Relaxed surfaces of As5Zr4 (P-3m1)

Miller indices refer to the conventional cell with roughly a = 3.8 Å, c = 15.4 Å. A slab's termination, or an adsorbate's site, needn't be the most stable one. Unless it was free, the lattice is the bulk crystal's, which may come from another functional.

A (0001) slab (5 As and 4 Zr atoms), relaxed in r2SCAN:
9
Lattice="3.8472 0 0 -1.9236 3.3318 0 0 0 27.8161" pbc="T T F"
As 0 0 7.514
Zr 1.924 1.111 8.88
As 0 2.221 10.705
Zr 1.924 1.111 12.362
As 0 0 13.908
Zr 0 2.221 15.455
As 1.924 1.111 17.111
Zr 0 2.221 18.936
As 0 0 20.302

A (10-10) slab (20 As and 16 Zr atoms), relaxed in r2SCAN:
36
Lattice="3.8472 0 0 0 15.2784 0 0 0 29.4376" pbc="T T F"
As 1.924 12.039 7.72
Zr 0 10.432 8.8
Zr 0 13.632 8.832
As 1.924 0.107 9.583
As 1.924 6.337 9.643
As 1.924 8.76 9.668
Zr 0 1.391 10.948
As 0 12.034 10.944
Zr 0 5.085 10.967
As 1.924 3.225 11.812
Zr 1.924 13.77 11.933
Zr 1.924 10.311 12.029
As 0 6.421 13.134
As 0 8.859 13.102
As 0 15.233 13.098
Zr 1.924 1.527 14.12
Zr 1.924 4.9 14.182
As 1.924 12.075 14.179
As 0 3.203 15.259
Zr 0 10.378 15.256
Zr 0 13.751 15.318
As 1.924 0.045 16.339
As 1.924 6.42 16.336
As 1.924 8.858 16.303
Zr 0 4.967 17.409
Zr 0 1.509 17.504
As 0 12.053 17.625
As 1.924 3.245 18.494
Zr 1.924 10.193 18.47
Zr 1.924 13.887 18.49
As 0 6.519 19.77
As 0 8.941 19.795
As 0 15.171 19.855
Zr 1.924 1.646 20.606
Zr 1.924 4.846 20.638
As 0 3.239 21.718

A (20-21) slab (35 As and 28 Zr atoms), relaxed in r2SCAN:
63
Lattice="3.8472 0 0 1.9236 30.7379 0 0 0 30.0487" pbc="T T F"
As 1.924 12.007 7.652
Zr 3.847 10.213 8.562
Zr 3.847 13.387 9.014
As 1.924 8.581 9.278
As 1.924 26.969 9.398
As 1.924 15.002 9.994
Zr 3.847 25.265 10.342
As 1.924 21.111 10.656
Zr 3.847 28.42 10.683
As 3.847 11.519 10.923
As 1.924 23.506 11.035
Zr 3.847 16.124 11.487
As 1.924 30.068 11.633
Zr 1.924 9.58 11.714
Zr 3.847 19.754 11.863
Zr 1.924 13.109 12.126
As 3.847 5.564 12.222
As 3.847 7.955 12.637
As 1.924 17.843 12.555
As 3.847 26.642 12.639
Zr 1.924 0.548 13.074
Zr 1.924 4.188 13.4
As 3.847 14.446 13.439
Zr 1.924 24.827 13.476
Zr 1.924 28.231 13.851
As 3.847 2.28 14.106
As 1.924 11.127 14.078
As 3.847 20.833 14.167
As 3.847 23.243 14.363
Zr 1.924 15.903 14.64
Zr 3.847 9.327 14.965
As 3.847 29.655 15.024
Zr 1.924 19.244 15.084
Zr 3.847 12.668 15.409
As 1.924 5.328 15.686
As 1.924 7.738 15.882
As 1.924 26.291 15.942
As 3.847 17.445 15.971
Zr 3.847 0.34 16.198
Zr 3.847 3.744 16.573
As 1.924 14.125 16.61
Zr 3.847 24.383 16.649
Zr 3.847 28.023 16.975
As 1.924 1.929 17.41
As 1.924 20.616 17.411
As 3.847 10.728 17.494
As 1.924 23.007 17.827
Zr 3.847 15.462 17.923
Zr 1.924 8.817 18.186
Zr 3.847 18.991 18.335
As 1.924 29.242 18.415
Zr 1.924 12.447 18.562
As 3.847 5.065 19.013
As 1.924 17.052 19.125
Zr 1.924 0.151 19.365
As 3.847 7.46 19.393
Zr 1.924 3.307 19.707
As 3.847 13.569 20.054
As 3.847 1.602 20.651
As 3.847 19.99 20.771
Zr 1.924 15.184 21.035
Zr 1.924 18.359 21.487
As 3.847 16.564 22.397

A (10-11) slab (20 As and 16 Zr atoms), relaxed in r2SCAN:
36
Lattice="3.8472 0 0 1.9236 15.6375 0 0 0 30.4745" pbc="T T F"
As 1.924 11.594 7.688
Zr 3.847 9.72 8.418
As 1.924 8.026 8.973
Zr 3.847 12.834 9.177
As 1.924 14.345 10.313
As 3.847 10.789 10.896
Zr 1.924 8.783 11.493
As 3.847 4.75 11.556
Zr 3.847 15.331 11.902
Zr 1.924 12.253 12.249
As 3.847 7.073 12.257
Zr 1.924 3.275 12.613
As 3.847 1.305 13.125
As 3.847 13.468 13.678
As 1.924 10.087 13.997
Zr 3.847 8.204 14.71
As 1.924 4.144 15.009
Zr 1.924 14.807 15.014
As 1.924 6.525 15.465
Zr 3.847 11.499 15.46
Zr 3.847 2.464 15.765
As 1.924 0.582 16.477
As 1.924 12.838 16.796
As 3.847 9.364 17.35
Zr 1.924 7.393 17.862
As 3.847 3.596 18.218
Zr 3.847 14.053 18.226
Zr 1.924 10.975 18.573
As 3.847 5.918 18.919
Zr 1.924 1.885 18.982
As 1.924 15.517 19.579
As 3.847 11.961 20.161
Zr 1.924 13.471 21.297
As 1.924 2.642 21.502
Zr 3.847 0.948 22.057
As 3.847 14.712 22.786

A (12-33) slab (45 As and 36 Zr atoms), relaxed in r2SCAN:
81
Lattice="10.1787 0 0 -0.727 15.7386 0 0 0 27.8561" pbc="T T F"
As 9.984 3.369 8.223
As 6.577 6.148 8.454
Zr 2.125 4.859 8.607
As 9.42 15.588 8.886
As 4.053 3.247 9.07
As 5.279 12.457 9.064
Zr 1.81 1.733 9.376
Zr 7.233 14.263 9.389
Zr 8.617 5.35 9.681
As 2.836 6.914 9.89
Zr 7.18 10.898 10.127
As 6.497 0.433 10.185
As 9.501 9.624 10.198
As 1.612 12.745 10.238
Zr 8.801 1.883 10.336
Zr 5.109 5.52 10.449
Zr 3.763 14.345 10.416
As 0.644 3.823 10.589
Zr 3.704 11.316 11.11
As 9.399 7.376 11.211
Zr 0.092 14.691 11.357
As 2.915 0.571 11.486
Zr 5.009 2.225 11.488
As 7.241 3.94 11.484
As 8.041 13.003 11.546
As 5.756 9.774 11.875
Zr 1.437 5.974 11.964
Zr 0.113 11.381 12.089
As 5.781 7.359 12.314
As 9.465 0.878 12.679
As 3.606 4.271 12.729
Zr 1.439 2.49 12.802
As 4.406 13.324 12.772
Zr 6.555 15.074 12.756
As 2.259 10.097 12.95
Zr 7.995 6.141 13.154
Zr 6.582 11.726 13.579
As 2.113 7.796 13.732
As 5.816 1.209 13.928
Zr 8.013 2.8 13.946
As 0.738 13.574 13.871
Zr 2.893 15.357 13.91
As -0.011 4.583 13.985
As 8.793 10.361 14.124
Zr 4.323 6.43 14.277
Zr 2.91 12.016 14.702
As 8.646 8.06 14.906
Zr 4.351 3.083 15.1
As 6.5 4.833 15.084
As 7.3 13.886 15.127
Zr -0.712 15.667 15.054
As 2.168 1.54 15.178
As 5.125 10.797 15.542
Zr 0.614 6.775 15.767
Zr 9.469 12.183 15.892
As 5.15 8.382 15.981
As 2.865 5.154 16.31
Zr 6.624 0.193 16.368
As 8.718 1.847 16.37
As 3.665 14.217 16.373
Zr 0.635 3.466 16.499
As 1.507 10.781 16.645
Zr 7.202 6.841 16.746
As 0.083 14.334 17.268
Zr 7.142 3.812 17.44
Zr 5.797 12.637 17.407
Zr 2.832 0.536 17.52
As 9.294 5.411 17.618
As 5.136 1.985 17.671
Zr 3.726 7.259 17.729
As 1.405 8.532 17.658
As 8.069 11.243 17.966
Zr 2.289 12.806 18.175
Zr 9.823 0.685 18.48
Zr 3.672 3.894 18.467
As 5.626 5.7 18.793
As 6.853 14.909 18.786
As 1.486 2.569 18.97
Zr 8.781 13.298 19.249
As 4.329 12.008 19.402
As 0.921 14.788 19.633

A (13-43) slab (60 As and 48 Zr atoms), relaxed in r2SCAN:
108
Lattice="13.8712 0 0 2.6675 15.5279 0 0 0 27.2895" pbc="T T F"
As 13.689 3.476 8.027
As 10.059 5.92 8.127
As 12.412 12.242 8.106
As 16.501 15.431 8.479
Zr 2.003 4.998 8.748
Zr 14.293 14.045 8.712
As 8.629 12.419 8.958
Zr 1.729 1.791 9.218
As 3.935 3.395 9.227
Zr 14.24 10.657 9.247
As 6.393 6.61 9.254
As 2.667 9.357 9.385
As 10.07 0.368 9.502
Zr 12.025 5.188 9.467
Zr 10.749 14.057 9.461
As 4.942 12.518 9.838
Zr 10.653 10.965 9.929
Zr 12.338 1.788 9.963
Zr 8.526 5.497 10.175
As 6.418 0.415 10.338
As 2.563 7.039 10.255
Zr 7.061 14.161 10.278
As 14.286 3.735 10.502
As 12.651 9.383 10.74
Zr 7.045 11.065 10.751
Zr 4.835 5.519 10.907
As 14.951 12.638 10.858
Zr 3.296 14.363 10.935
Zr 8.55 1.896 11.042
As 10.607 3.712 11.131
As 12.773 7.007 11.214
As 2.668 0.496 11.33
As 9.098 9.57 11.527
Zr 3.335 11.003 11.452
Zr 4.769 2.138 11.577
As 11.235 12.829 11.762
As 6.922 3.915 11.919
Zr 13.338 14.592 12.02
Zr 1.085 5.757 12.127
As 9.083 7.195 12.104
As 12.824 0.636 12.267
As 5.434 9.715 12.39
As 7.524 12.984 12.601
Zr 1.043 2.278 12.679
Zr 13.32 11.207 12.699
As 3.189 4.067 12.878
As 5.348 7.315 12.883
Zr 9.634 14.761 12.91
Zr 11.191 5.807 12.991
As 9.106 0.788 13.314
As 15.512 9.825 13.258
As 3.743 13.092 13.389
Zr 11.229 2.436 13.541
Zr 9.635 11.36 13.496
Zr 5.843 14.906 13.748
Zr 7.437 5.983 13.793
As 13.33 4.251 13.9
As 5.299 1.027 13.975
As 1.56 7.518 14.032
Zr 5.882 11.536 14.299
Zr 7.438 2.581 14.379
As 11.724 10.027 14.407
As 13.883 13.275 14.411
Zr 3.752 6.136 14.591
Zr 16.029 15.065 14.61
As 9.549 4.359 14.688
As 11.638 7.628 14.899
As 1.581 1.178 15.023
As 7.989 10.148 15.186
Zr 2.116 11.585 15.163
Zr 3.734 2.751 15.269
As 10.15 13.428 15.37
As 5.837 4.514 15.528
Zr 12.303 15.205 15.713
Zr 13.737 6.339 15.838
As 7.974 7.772 15.762
As 11.737 1.319 15.96
As 4.3 10.335 16.075
As 6.465 13.631 16.158
Zr 8.522 15.447 16.248
Zr 13.777 2.98 16.355
As 2.121 4.705 16.432
Zr 12.238 11.824 16.382
Zr 10.027 6.278 16.538
As 4.421 7.96 16.55
As 2.786 13.607 16.787
As 7.987 1.399 16.952
Zr 10.011 3.181 17.011
As 14.509 10.304 17.035
Zr 8.546 11.845 17.114
Zr 2.067 0.026 17.327
Zr 6.419 6.377 17.361
As 12.13 4.825 17.452
As 4.335 1.447 17.788
Zr 6.323 3.286 17.828
Zr 5.048 12.154 17.823
As 14.405 7.985 17.905
Zr 2.832 6.686 18.043
As 10.679 10.733 18.036
Zr 12.676 0.024 18.072
As 13.137 13.948 18.063
As 8.444 4.923 18.331
Zr 15.069 12.345 18.542
Zr 2.779 3.297 18.577
As 0.571 1.912 18.81
As 4.66 5.101 19.184
As 7.013 11.423 19.162
As 3.383 13.867 19.263

A (12-32) slab (45 As and 36 Zr atoms), relaxed in r2SCAN:
81
Lattice="10.1787 0 0 2.9082 15.4846 0 0 0 27.0247" pbc="T T F"
As 10.04 3.495 7.981
As 8.917 12.252 8.285
As 13.061 15.397 8.36
As 6.546 6.242 8.521
Zr 2.116 4.959 8.556
Zr 10.881 14.018 8.764
As 4.042 3.312 8.876
Zr 1.826 1.749 9.007
As 2.913 9.304 9.179
Zr 10.813 10.629 9.251
As 5.229 12.442 9.459
Zr 8.571 5.224 9.599
As 6.501 0.373 9.695
Zr 7.396 14.022 9.772
Zr 8.814 1.792 9.982
As 2.831 6.973 10.04
Zr 7.309 10.953 10.221
As 10.843 3.686 10.425
Zr 5.103 5.403 10.462
Zr 3.722 14.281 10.747
As 11.673 12.584 10.829
As 9.345 9.352 10.852
As 2.908 0.403 11.013
Zr 5.013 2.026 11.149
Zr 3.755 10.914 11.218
As 7.234 3.724 11.323
As 9.441 6.983 11.328
Zr 1.484 5.675 12.006
As 5.893 9.562 11.969
As 8.039 12.811 12.034
As 9.46 0.599 12.231
Zr 10.179 14.546 12.172
As 5.815 7.142 12.416
Zr 1.436 2.185 12.518
As 3.622 3.958 12.567
Zr 10.177 11.138 12.761
As 2.211 9.722 13.134
As 4.37 12.961 13.136
Zr 7.98 5.771 13.173
Zr 6.524 14.733 13.348
As 5.816 0.819 13.512
Zr 8.017 2.39 13.676
As 10.171 4.162 13.889
As 2.152 7.401 13.891
Zr 6.561 11.352 13.851
Zr 4.364 5.986 14.263
As 10.918 13.165 14.458
Zr 2.926 14.938 14.506
As 8.726 9.981 14.609
As 2.173 1.04 14.793
Zr 4.362 2.577 14.852
As 6.502 4.313 14.991
Zr 2.878 11.448 15.018
As 8.648 7.561 15.055
As 5.1 10.141 15.696
As 7.307 13.399 15.701
Zr 10.786 6.209 15.806
Zr 9.528 15.097 15.876
As 8.725 1.236 16.012
As 2.868 4.539 16.196
As 5.196 7.771 16.173
Zr 0.64 2.843 16.278
Zr 9.438 11.72 16.562
As 3.698 13.437 16.6
Zr 7.232 6.17 16.803
As 11.71 10.15 16.985
Zr 5.727 15.331 17.043
As 5.132 1.265 17.33
Zr 7.145 3.101 17.253
Zr 5.97 11.9 17.426
As 9.312 4.681 17.565
Zr 3.728 6.494 17.774
As 11.628 7.819 17.846
Zr 12.715 15.374 18.018
As 10.499 13.811 18.149
Zr 3.66 3.105 18.261
As 7.995 10.881 18.504
Zr 12.425 12.164 18.469
As 1.48 1.726 18.664
As 5.624 4.871 18.739
As 4.501 13.628 19.044

A (12-34) slab (45 As and 36 Zr atoms), relaxed in r2SCAN:
81
Lattice="10.1787 0 0 -4.3623 16.0873 0 0 0 28.5806" pbc="T T F"
As -0.171 3.319 8.449
As 6.555 6.093 8.494
Zr 2.136 4.862 8.727
As 4.063 3.293 9.315
As 5.788 15.954 9.376
Zr 1.831 1.782 9.715
Zr 8.618 5.4 9.758
As 1.655 12.837 9.786
As 2.847 7 9.874
Zr 3.602 14.663 9.979
As 6.499 0.544 10.617
Zr 5.118 5.673 10.557
Zr 8.803 1.999 10.67
As 0.659 3.946 10.756
Zr 3.568 11.34 10.945
As -2.021 13.22 10.893
Zr 0.139 14.823 10.994
As -0.801 7.467 11.143
As 5.857 10.055 11.114
As 7.223 4.133 11.658
Zr 5.001 2.424 11.785
As 2.909 0.773 11.909
Zr 0.052 11.836 11.869
Zr -3.543 15.226 11.898
Zr 1.396 6.225 11.97
As 5.757 7.817 12.196
As 4.403 13.542 12.222
As 2.089 10.35 12.727
Zr 6.673 11.974 12.832
As 3.595 4.561 12.871
As 9.463 1.155 13.07
Zr 1.424 2.794 13.087
Zr 7.971 6.495 13.12
Zr 2.917 15.707 13.266
As 0.765 13.948 13.417
As 2.12 8.116 13.67
As -1.379 10.747 13.809
As -0.025 4.963 14.131
Zr 8.013 3.168 14.188
Zr 4.364 6.832 14.203
As 5.816 1.577 14.29
Zr 2.907 12.41 14.377
As -2.883 14.279 14.449
Zr -0.742 16.073 14.393
As -1.53 8.495 14.771
As 5.151 11.126 14.911
As 6.505 5.294 15.164
Zr 4.353 3.535 15.314
Zr 0.03 0.361 15.494
As 2.17 1.999 15.51
Zr -0.7 12.747 15.46
Zr 0.598 7.267 15.748
As 3.675 14.68 15.71
As 5.181 8.891 15.854
As 2.867 5.7 16.359
As 1.513 11.424 16.385
Zr 5.874 13.016 16.611
As 8.724 2.382 16.671
Zr 0.635 4.016 16.683
Zr 7.219 7.406 16.712
Zr 6.632 0.731 16.796
As 0.048 15.109 16.922
As -2.108 11.774 17.438
As 1.414 9.187 17.467
Zr 7.132 4.419 17.586
Zr 3.703 7.902 17.636
As -0.887 6.022 17.688
As -3.567 15.296 17.825
Zr 2.83 1.156 17.911
As 5.134 2.61 17.964
Zr 2.152 13.569 18.024
Zr 3.669 4.578 18.602
As 4.423 12.241 18.707
As 5.615 6.404 18.794
Zr -1.348 13.841 18.822
Zr 9.802 1.372 18.866
As 1.482 3.288 19.205
As 3.207 15.948 19.266
Zr 5.135 14.38 19.853
As 0.716 13.149 20.086
As -2.737 15.923 20.131

A (31-41) slab (60 As and 48 Zr atoms), relaxed in r2SCAN:
108
Lattice="13.8712 0 0 3.7346 15.3063 0 0 0 27.9936" pbc="T T F"
As 16.149 11.941 7.682
As 6.462 9.33 8.101
Zr 4.099 10.134 8.425
As 12.408 11.908 8.581
Zr 4.165 13.594 8.628
As 6.34 15.157 8.808
As 2.686 6.032 9.089
Zr 14.422 10.242 9.221
Zr 14.521 13.418 9.388
As 8.724 11.898 9.461
As 2.548 8.433 9.592
As 16.47 15.235 9.784
Zr 4.529 1.301 9.943
Zr 10.816 10.217 10.032
Zr 4.694 4.711 10.131
As 12.762 6.091 10.055
As 6.656 2.898 10.214
Zr 10.837 13.358 10.22
As 12.836 8.488 10.413
As 4.825 11.78 10.413
Zr 7.067 10.012 10.494
Zr 1.051 1.139 10.719
As 12.861 15.075 10.672
Zr 14.921 4.864 10.901
As 9.051 6.056 10.884
Zr 7.028 13.426 10.924
As 9.169 8.464 11.235
As 3.043 2.96 11.311
As 15 11.721 11.361
Zr 11.269 1.083 11.662
Zr 11.215 4.752 11.738
As 9.095 14.921 11.709
Zr 3.223 9.953 11.866
Zr 17.085 13.424 11.956
As 13.313 2.924 12.11
As 5.319 6.103 12.131
Zr 7.461 1.173 12.241
As 5.436 8.542 12.186
As 11.274 11.692 12.233
Zr 7.506 4.539 12.4
As 5.367 14.848 12.643
Zr 13.395 9.939 12.717
Zr 13.388 13.354 12.911
As 9.609 2.829 12.988
As 7.488 11.631 12.993
As 1.588 6.061 13.103
Zr 3.681 1.122 13.342
As 15.509 8.476 13.348
Zr 9.604 9.893 13.518
Zr 3.725 4.503 13.597
As 15.506 14.799 13.644
Zr 9.583 13.286 13.787
As 11.733 5.972 13.917
As 5.857 2.757 13.972
As 3.746 11.601 14.022
As 11.741 8.386 14.076
Zr 13.891 1.072 14.207
As 11.703 14.865 14.349
Zr 5.878 9.855 14.396
Zr 13.87 4.465 14.476
As 7.966 5.882 14.646
Zr 5.922 13.236 14.651
As 8.015 8.297 14.891
As 2.115 2.727 15.001
As 13.865 11.529 15.006
Zr 10.087 1.004 15.083
Zr 10.079 4.419 15.276
As 7.97 14.817 15.35
Zr 15.969 9.819 15.594
As 12.2 2.666 15.761
As 4.167 5.815 15.808
Zr 16.013 13.185 15.753
As 4.284 8.255 15.862
As 10.162 11.434 15.884
Zr 6.389 0.934 16.037
Zr 6.381 4.405 16.127
Zr 12.259 9.606 16.256
Zr 12.205 13.275 16.332
As 4.243 14.743 16.284
As 8.475 2.637 16.633
As 6.56 11.398 16.683
As 14.305 5.894 16.759
Zr 2.575 0.932 17.07
As 14.423 8.302 17.11
Zr 8.553 9.494 17.093
Zr 8.552 13.219 17.275
As 14.348 14.589 17.321
Zr 2.537 4.346 17.499
As 4.778 2.578 17.581
As 10.639 5.87 17.58
Zr 12.637 1 17.774
As 2.947 11.46 17.78
As 10.712 8.267 17.938
Zr 4.909 9.647 17.863
Zr 12.658 4.141 17.962
Zr 5.074 13.057 18.05
As 10.739 14.429 18.209
As 7.056 5.925 18.402
As 0.879 2.46 18.532
Zr 8.953 0.94 18.606
Zr 9.053 4.116 18.773
As 6.918 8.326 18.904
As 6.997 14.507 19.186
Zr 5.438 0.764 19.366
As 11.066 2.449 19.413
Zr 5.504 4.224 19.568
As 3.142 5.028 19.893
As 7.326 2.417 20.312

A (10-13) slab (20 As and 16 Zr atoms), relaxed in r2SCAN with the first 20 atoms held:
36
Lattice="3.8472 0 0 1.9236 18.2575 0 0 0 30.6374" pbc="T T F"
Zr 1.924 8.471 12.161
Zr 3.847 11.628 12.9
Zr 3.847 3.783 13.076
As 1.924 5.842 13.096
As 1.924 1.951 13.205
As 3.847 9.137 13.925
As 1.924 16.324 14.645
As 1.924 12.433 14.753
Zr 3.847 14.491 14.773
Zr 3.847 6.647 14.949
Zr 1.924 9.804 15.688
Zr 1.924 1.959 15.864
As 3.847 4.018 15.884
As 3.847 0.127 15.993
As 1.924 7.313 16.713
As 3.847 14.5 17.433
As 3.847 10.609 17.541
Zr 1.924 12.667 17.561
Zr 1.924 4.823 17.738
Zr 3.847 7.98 18.476
As 1.924 5.775 7.602
Zr 3.847 7.544 7.669
As 1.924 9.553 7.672
Zr 3.847 10.19 9.494
Zr 1.924 5.521 10.232
As 3.847 7.659 10.361
As 3.847 3.785 10.457
As 1.924 11.178 11.095
As 3.847 5.273 19.542
As 1.924 12.666 20.181
As 1.924 8.792 20.276
Zr 3.847 10.93 20.405
Zr 1.924 6.26 21.144
As 3.847 6.898 22.965
Zr 1.924 8.907 22.968
As 3.847 10.676 23.036
